Relaxed structures: Al

Shear strain was applied to pure Al between [1-100] and [0001]. The strain is the decrease of the right angle between them, in hundredths of a radian. Only the atoms relaxed in the strained cells.

Al (P63/mmc), +1.2% shear strain between [1-100] and [0001], relaxed in r2SCAN (our DFT code):
{"group": "C2/m", "cell": {"a": 4.893, "b": 2.825, "c": 4.64, "beta": 90.69}, "sites": [["Al", "4i", 0.1666, 0.5, 0.25]]}

Al (P63/mmc), +1.2% shear strain between [1-100] and [0001], relaxed in PBEsol (our DFT code):
{"group": "C2/m", "cell": {"a": 4.919, "b": 2.84, "c": 4.671, "beta": 90.69}, "sites": [["Al", "4i", 0.1669, 0.5, 0.25]]}

Al (P63/mmc), +1.2% shear strain between [1-100] and [0001], relaxed in r2SCAN-L (VASP):
{"group": "C2/m", "cell": {"a": 4.862, "b": 2.807, "c": 4.618, "beta": 90.69}, "sites": [["Al", "4i", 0.167, 0.5, 0.25]]}

Al (P63/mmc), +1.2% shear strain between [1-100] and [0001], relaxed in HSE06 (our DFT code):
{"group": "C2/m", "cell": {"a": 4.896, "b": 2.827, "c": 4.741, "beta": 90.69}, "sites": [["Al", "4i", 0.1667, 0.5, 0.25]]}

Al (P63/mmc), +1.2% shear strain between [1-100] and [0001], relaxed in LDA (SIESTA):
{"group": "C2/m", "cell": {"a": 4.869, "b": 2.811, "c": 4.627, "beta": 90.69}, "sites": [["Al", "4i", 0.167, 0.5, 0.25]]}

Al (P63/mmc), +2.4% shear strain between [1-100] and [0001], relaxed in r2SCAN (our DFT code):
{"group": "C2/m", "cell": {"a": 4.893, "b": 2.825, "c": 4.64, "beta": 91.38}, "sites": [["Al", "4i", 0.1667, 0.5, 0.25]]}

Al (P63/mmc), +2.4% shear strain between [1-100] and [0001], relaxed in PBEsol (our DFT code):
{"group": "C2/m", "cell": {"a": 4.92, "b": 2.84, "c": 4.671, "beta": 91.38}, "sites": [["Al", "4i", 0.1673, 0.5, 0.25]]}

Al (P63/mmc), +2.4% shear strain between [1-100] and [0001], relaxed in r2SCAN-L (VASP):
{"group": "C2/m", "cell": {"a": 4.862, "b": 2.807, "c": 4.619, "beta": 91.38}, "sites": [["Al", "4i", 0.1677, 0.5, 0.25]]}

Al (P63/mmc), +2.4% shear strain between [1-100] and [0001], relaxed in HSE06 (our DFT code):
{"group": "C2/m", "cell": {"a": 4.896, "b": 2.827, "c": 4.741, "beta": 91.38}, "sites": [["Al", "4i", 0.1672, 0.5, 0.25]]}

Al (P63/mmc), +2.4% shear strain between [1-100] and [0001], relaxed in LDA (SIESTA):
{"group": "C2/m", "cell": {"a": 4.87, "b": 2.811, "c": 4.627, "beta": 91.38}, "sites": [["Al", "4i", 0.1674, 0.5, 0.25]]}

Al (P63/mmc), +3.6% shear strain between [1-100] and [0001], relaxed in r2SCAN (our DFT code):
{"group": "C2/m", "cell": {"a": 4.893, "b": 2.825, "c": 4.64, "beta": 92.06}, "sites": [["Al", "4i", 0.1675, 0.5, 0.25]]}

Al (P63/mmc), +3.6% shear strain between [1-100] and [0001], relaxed in PBEsol (our DFT code):
{"group": "C2/m", "cell": {"a": 4.92, "b": 2.84, "c": 4.671, "beta": 92.06}, "sites": [["Al", "4i", 0.1677, 0.5, 0.2499]]}

Al (P63/mmc), +3.6% shear strain between [1-100] and [0001], relaxed in LDA (Quantum ESPRESSO):
{"group": "C2/m", "cell": {"a": 4.88, "b": 2.817, "c": 4.642, "beta": 92.06}, "sites": [["Al", "4i", 0.1678, 0.5, 0.2499]]}

Al (P63/mmc), +3.6% shear strain between [1-100] and [0001], relaxed in r2SCAN-L (VASP):
{"group": "C2/m", "cell": {"a": 4.863, "b": 2.807, "c": 4.619, "beta": 92.06}, "sites": [["Al", "4i", 0.1686, 0.5, 0.2499]]}

Al (P63/mmc), +3.6% shear strain between [1-100] and [0001], relaxed in HSE06 (our DFT code):
{"group": "C2/m", "cell": {"a": 4.897, "b": 2.827, "c": 4.742, "beta": 92.06}, "sites": [["Al", "4i", 0.1677, 0.5, 0.25]]}
